Relaxed structures from a DFT study of Al(acac)(CH3) adsorbed on Al/Rh-terminated RhAl(110)

They can include metastable forms and reference structures, such as a clean host or a free molecule. Learned potentials proposed many of the starting structures, and made any amorphous part.

A slab (Al33C6H10O2Rh32), relaxed in rev-vdW-DF2 with the first 32 atoms held:
83
Lattice="10.3569 0 0 -3.4523 9.7646 0 0 0 25" pbc="T T F"
Rh 0.863 1.221 6
Al 3.452 1.221 6
Rh 6.042 1.221 6
Al 8.631 1.221 6
Al 0 3.662 6
Rh 2.589 3.662 6
Al 5.178 3.662 6
Rh 7.768 3.662 6
Rh -0.863 6.103 6
Al 1.726 6.103 6
Rh 4.315 6.103 6
Al 6.905 6.103 6
Al -1.726 8.544 6
Rh 0.863 8.544 6
Al 3.452 8.544 6
Rh 6.042 8.544 6
Al 0 0 8.114
Rh 2.589 0 8.114
Al 5.178 0 8.114
Rh 7.768 0 8.114
Rh -0.863 2.441 8.114
Al 1.726 2.441 8.114
Rh 4.315 2.441 8.114
Al 6.905 2.441 8.114
Al -1.726 4.882 8.114
Rh 0.863 4.882 8.114
Al 3.452 4.882 8.114
Rh 6.042 4.882 8.114
Rh -2.589 7.324 8.114
Al 0 7.324 8.114
Rh 2.589 7.324 8.114
Al 5.179 7.324 8.114
Rh 0.877 1.212 10.202
Rh 6.023 1.226 10.18
Al 8.625 1.211 10.222
Rh 2.616 3.648 10.243
Al -0.011 3.673 10.231
Rh 7.758 3.673 10.171
Rh -0.859 6.112 10.175
Al 1.732 6.109 10.238
Rh 4.316 6.089 10.2
Al 6.916 6.118 10.242
Al 3.458 8.531 10.241
Rh 6.049 8.538 10.175
Rh 0.84 8.551 10.197
Al 3.458 1.217 10.288
Al 5.181 3.666 10.257
Al -1.715 8.548 10.28
Rh 9.428 2.444 12.209
Rh 6.071 4.901 12.234
Rh 2.599 7.295 12.248
Rh 4.341 9.751 12.237
Al 1.613 2.448 12.315
Rh 0.827 4.912 12.273
Rh -2.578 7.338 12.268
Rh 2.678 0.071 12.414
Rh 4.471 2.385 12.401
Al 6.949 2.416 12.384
Al -1.701 4.908 12.444
Al 5.182 7.325 12.432
Al 1.806 9.693 12.377
Al 6.91 9.739 12.391
Al -0.004 7.331 12.497
Al 3.432 4.874 12.596
O 1.524 2.227 14.172
C 2.511 1.184 14.355
O 3.316 4.229 14.433
C 3.855 1.782 14.483
C 4.24 3.154 14.494
Al 1.444 4.066 14.557
H 5.921 4.481 14.845
H 4.599 1.108 14.921
H 6.223 2.776 15.296
C 5.465 3.572 15.271
H -2.329 9.596 15.323
C 2.109 0.279 15.504
H -0.617 9.23 15.631
H 5.157 3.807 16.306
C 0.759 4.484 16.339
H 2.063 0.867 16.441
H -0.307 4.222 16.422
H 0.855 5.559 16.56
H 1.306 3.928 17.118

A slab (Al33C6H10O2Rh32), relaxed in rev-vdW-DF2 with the first 32 atoms held:
83
Lattice="10.3569 0 0 -3.4523 9.7646 0 0 0 25" pbc="T T F"
Rh 0.863 1.221 6
Al 3.452 1.221 6
Rh 6.042 1.221 6
Al 8.631 1.221 6
Al 0 3.662 6
Rh 2.589 3.662 6
Al 5.178 3.662 6
Rh 7.768 3.662 6
Rh -0.863 6.103 6
Al 1.726 6.103 6
Rh 4.315 6.103 6
Al 6.905 6.103 6
Al -1.726 8.544 6
Rh 0.863 8.544 6
Al 3.452 8.544 6
Rh 6.042 8.544 6
Al 0 0 8.114
Rh 2.589 0 8.114
Al 5.178 0 8.114
Rh 7.768 0 8.114
Rh -0.863 2.441 8.114
Al 1.726 2.441 8.114
Rh 4.315 2.441 8.114
Al 6.905 2.441 8.114
Al -1.726 4.882 8.114
Rh 0.863 4.882 8.114
Al 3.452 4.882 8.114
Rh 6.042 4.882 8.114
Rh -2.589 7.324 8.114
Al 0 7.324 8.114
Rh 2.589 7.324 8.114
Al 5.179 7.324 8.114
Rh 0.851 1.235 10.175
Al 3.442 1.229 10.25
Rh 6.057 1.202 10.203
Al 0.011 3.674 10.246
Rh 2.603 3.662 10.191
Al 5.184 3.67 10.24
Rh 7.769 3.659 10.184
Rh -0.859 6.098 10.176
Rh 4.294 6.105 10.193
Al 6.907 6.097 10.247
Al -1.735 8.54 10.226
Rh 0.873 8.537 10.209
Rh 6.022 8.555 10.187
Al 8.635 1.228 10.259
Al 1.734 6.102 10.278
Al 3.454 8.534 10.288
Rh 2.512 0.007 12.219
Rh -0.853 2.468 12.249
Rh -2.575 7.327 12.24
Al 5.089 0.008 12.343
Rh 4.322 2.457 12.302
Rh 0.87 4.889 12.267
Rh 6.045 4.866 12.255
Al 6.895 2.433 12.403
Al -1.726 4.896 12.442
Al 0.002 7.296 12.39
Al 5.24 7.273 12.371
Rh 2.67 7.376 12.407
Rh 4.352 9.734 12.361
Al 6.894 9.764 12.407
Al 1.748 2.462 12.45
Al 3.448 4.885 12.503
O 1.49 9.479 14.187
C 2.523 8.472 14.353
C 3.85 9.137 14.501
Al 4.814 1.54 14.644
H 4.645 8.452 14.814
C 7.508 0.702 14.982
O 6.576 1.607 15.154
H 9.163 2.069 15.209
H 1.187 7.059 15.32
H 9.621 0.342 15.364
C 2.157 7.541 15.496
C 8.838 1.083 15.574
H 2.915 6.755 15.615
H 2.616 1.633 15.95
C 3.649 1.955 16.162
H 3.623 3.037 16.362
H 2.1 8.123 16.437
H 8.702 1.165 16.666
H 3.986 1.446 17.079

A slab (Al33C6H10O2Rh32), relaxed in rev-vdW-DF2 with the first 32 atoms held:
83
Lattice="10.3569 0 0 -3.4523 9.7646 0 0 0 25" pbc="T T F"
Rh 0.863 1.221 6
Al 3.452 1.221 6
Rh 6.042 1.221 6
Al 8.631 1.221 6
Al 0 3.662 6
Rh 2.589 3.662 6
Al 5.178 3.662 6
Rh 7.768 3.662 6
Rh -0.863 6.103 6
Al 1.726 6.103 6
Rh 4.315 6.103 6
Al 6.905 6.103 6
Al -1.726 8.544 6
Rh 0.863 8.544 6
Al 3.452 8.544 6
Rh 6.042 8.544 6
Al 0 0 8.114
Rh 2.589 0 8.114
Al 5.178 0 8.114
Rh 7.768 0 8.114
Rh -0.863 2.441 8.114
Al 1.726 2.441 8.114
Rh 4.315 2.441 8.114
Al 6.905 2.441 8.114
Al -1.726 4.882 8.114
Rh 0.863 4.882 8.114
Al 3.452 4.882 8.114
Rh 6.042 4.882 8.114
Rh -2.589 7.324 8.114
Al 0 7.324 8.114
Rh 2.589 7.324 8.114
Al 5.179 7.324 8.114
Rh 0.882 1.215 10.181
Rh 6.028 1.229 10.202
Al 8.637 1.23 10.222
Al -0.006 3.674 10.241
Rh 2.612 3.655 10.197
Rh 7.76 3.668 10.175
Rh -0.863 6.117 10.2
Al 1.72 6.096 10.238
Rh 4.311 6.093 10.175
Al 6.893 6.087 10.242
Al 3.464 8.534 10.231
Rh 6.051 8.533 10.171
Rh 0.836 8.557 10.243
Al 3.447 1.225 10.288
Al 5.167 3.658 10.28
Al -1.728 8.54 10.257
Rh 9.468 2.455 12.237
Rh 0.853 4.91 12.248
Rh 7.739 7.305 12.234
Rh 4.381 9.762 12.209
Rh 6.03 4.868 12.268
Rh 2.625 7.294 12.272
Al 1.84 9.758 12.315
Al 10.313 0.025 12.384
Rh 2.434 0.056 12.401
Rh 4.226 2.37 12.414
Al 1.647 2.512 12.378
Al 6.899 2.467 12.391
Al 8.627 4.881 12.432
Al 5.153 7.298 12.444
Al 3.456 4.874 12.496
Al 0.02 7.332 12.596
O 5.381 0.213 14.174
C 4.395 1.256 14.354
O 0.137 7.975 14.434
C 3.05 0.659 14.481
C -0.787 9.051 14.493
Al 2.01 8.138 14.555
H -2.466 7.722 14.845
H 2.307 1.333 14.92
H 5.781 2.61 15.323
C -2.011 8.633 15.271
H -2.771 9.427 15.296
C 4.795 2.165 15.503
H 4.069 2.98 15.624
C 2.7 7.715 16.334
H -1.705 8.398 16.306
H 4.836 1.582 16.444
H 3.769 7.967 16.41
H 2.596 6.641 16.554
H 2.161 8.274 17.116

A slab (Al33C6H10O2Rh32), relaxed in rev-vdW-DF2 with the first 32 atoms held:
83
Lattice="10.3569 0 0 -3.4523 9.7646 0 0 0 25" pbc="T T F"
Rh 0.863 1.221 6
Al 3.452 1.221 6
Rh 6.042 1.221 6
Al 8.631 1.221 6
Al 0 3.662 6
Rh 2.589 3.662 6
Al 5.178 3.662 6
Rh 7.768 3.662 6
Rh -0.863 6.103 6
Al 1.726 6.103 6
Rh 4.315 6.103 6
Al 6.905 6.103 6
Al -1.726 8.544 6
Rh 0.863 8.544 6
Al 3.452 8.544 6
Rh 6.042 8.544 6
Al 0 0 8.114
Rh 2.589 0 8.114
Al 5.178 0 8.114
Rh 7.768 0 8.114
Rh -0.863 2.441 8.114
Al 1.726 2.441 8.114
Rh 4.315 2.441 8.114
Al 6.905 2.441 8.114
Al -1.726 4.882 8.114
Rh 0.863 4.882 8.114
Al 3.452 4.882 8.114
Rh 6.042 4.882 8.114
Rh -2.589 7.324 8.114
Al 0 7.324 8.114
Rh 2.589 7.324 8.114
Al 5.179 7.324 8.114
Rh 0.842 1.221 10.18
Al 3.45 1.214 10.234
Rh 6.048 1.227 10.203
Rh 2.58 3.668 10.18
Al 5.176 3.653 10.228
Rh 7.78 3.651 10.238
Rh -0.858 6.086 10.217
Al 1.736 6.113 10.243
Rh 4.32 6.106 10.167
Al 6.916 6.114 10.237
Al -1.725 8.544 10.236
Rh 0.86 8.545 10.177
Al 3.453 8.541 10.228
Rh 6.044 8.548 10.178
Al 8.632 1.232 10.269
Al -0.007 3.656 10.271
Rh 4.292 2.448 12.226
Rh 6.013 4.899 12.248
Rh -2.586 7.344 12.241
Rh 2.604 7.342 12.242
Rh 4.318 9.736 12.228
Rh -0.863 9.752 12.245
Rh 0.912 4.897 12.253
Al 1.768 2.4 12.359
Rh -0.756 2.475 12.393
Al 3.491 4.915 12.428
Al 0.016 7.34 12.417
Al -3.451 9.762 12.433
Al 1.712 9.757 12.409
Al 6.878 2.398 12.547
Al 8.603 4.917 12.538
Al 5.185 7.306 12.452
C -0.907 3.327 14.45
O 8.553 4.476 14.387
H 0.851 4.662 14.385
O 6.72 2.505 14.489
Al 6.682 4.392 14.583
C 0.404 3.851 15.014
H 1.151 3.053 15.128
C 8.929 2.198 15.232
C 7.627 1.843 15.304
H 3.256 9.694 15.324
H 9.662 1.609 15.789
C 7.056 0.695 16.049
H 0.216 4.317 16.001
C 6.027 5.081 16.292
H 4.941 4.927 16.392
H 6.217 6.164 16.367
H 6.177 1.002 16.638
H 7.8 0.237 16.712
H 6.523 4.592 17.146

A slab (Al33C6H10O2Rh32), relaxed in rev-vdW-DF2 with the first 32 atoms held:
83
Lattice="10.3569 0 0 -3.4523 9.7646 0 0 0 25" pbc="T T F"
Rh 0.863 1.221 6
Al 3.452 1.221 6
Rh 6.042 1.221 6
Al 8.631 1.221 6
Al 0 3.662 6
Rh 2.589 3.662 6
Al 5.178 3.662 6
Rh 7.768 3.662 6
Rh -0.863 6.103 6
Al 1.726 6.103 6
Rh 4.315 6.103 6
Al 6.905 6.103 6
Al -1.726 8.544 6
Rh 0.863 8.544 6
Al 3.452 8.544 6
Rh 6.042 8.544 6
Al 0 0 8.114
Rh 2.589 0 8.114
Al 5.178 0 8.114
Rh 7.768 0 8.114
Rh -0.863 2.441 8.114
Al 1.726 2.441 8.114
Rh 4.315 2.441 8.114
Al 6.905 2.441 8.114
Al -1.726 4.882 8.114
Rh 0.863 4.882 8.114
Al 3.452 4.882 8.114
Rh 6.042 4.882 8.114
Rh -2.589 7.324 8.114
Al 0 7.324 8.114
Rh 2.589 7.324 8.114
Al 5.179 7.324 8.114
Rh 0.864 1.206 10.2
Al 3.463 1.236 10.242
Rh 6.045 1.23 10.175
Al 8.637 1.227 10.238
Al 0.006 3.649 10.241
Rh 2.597 3.656 10.175
Rh 7.745 3.668 10.197
Rh -0.882 6.108 10.18
Al 1.72 6.093 10.222
Rh 4.329 6.094 10.202
Rh 6.068 8.531 10.243
Rh 0.854 8.555 10.171
Al 3.441 8.555 10.231
Al 5.189 3.666 10.28
Al 6.91 6.099 10.288
Al -1.724 8.548 10.257
Rh 2.618 0.019 12.234
Rh -0.853 2.413 12.248
Rh 0.888 4.869 12.237
Rh 2.524 7.326 12.209
Rh 7.731 0.029 12.273
Rh 4.327 2.455 12.268
Al 5.065 7.33 12.315
Al 5.204 0.025 12.444
Al 1.73 2.443 12.432
Al -1.647 4.811 12.377
Al 3.458 4.856 12.392
Rh 6.131 4.953 12.414
Rh -2.434 7.268 12.401
Al 0.044 7.298 12.384
Al 6.901 2.449 12.497
Al 6.884 9.756 12.597
O 4.977 7.108 14.172
C 5.965 6.066 14.355
O 6.766 9.112 14.434
C 7.309 6.666 14.483
C -2.666 8.038 14.494
Al 4.893 8.947 14.556
H -0.986 9.367 14.843
H 8.053 5.992 14.921
H 4.579 4.712 15.324
H -0.681 7.663 15.296
C -1.441 8.458 15.27
C 5.564 5.161 15.504
H 6.292 4.347 15.631
H -1.748 8.694 16.305
C 4.198 9.364 16.335
H 5.519 5.748 16.442
H 3.14 9.071 16.418
H 7.714 0.678 16.544
H 4.759 8.832 17.121
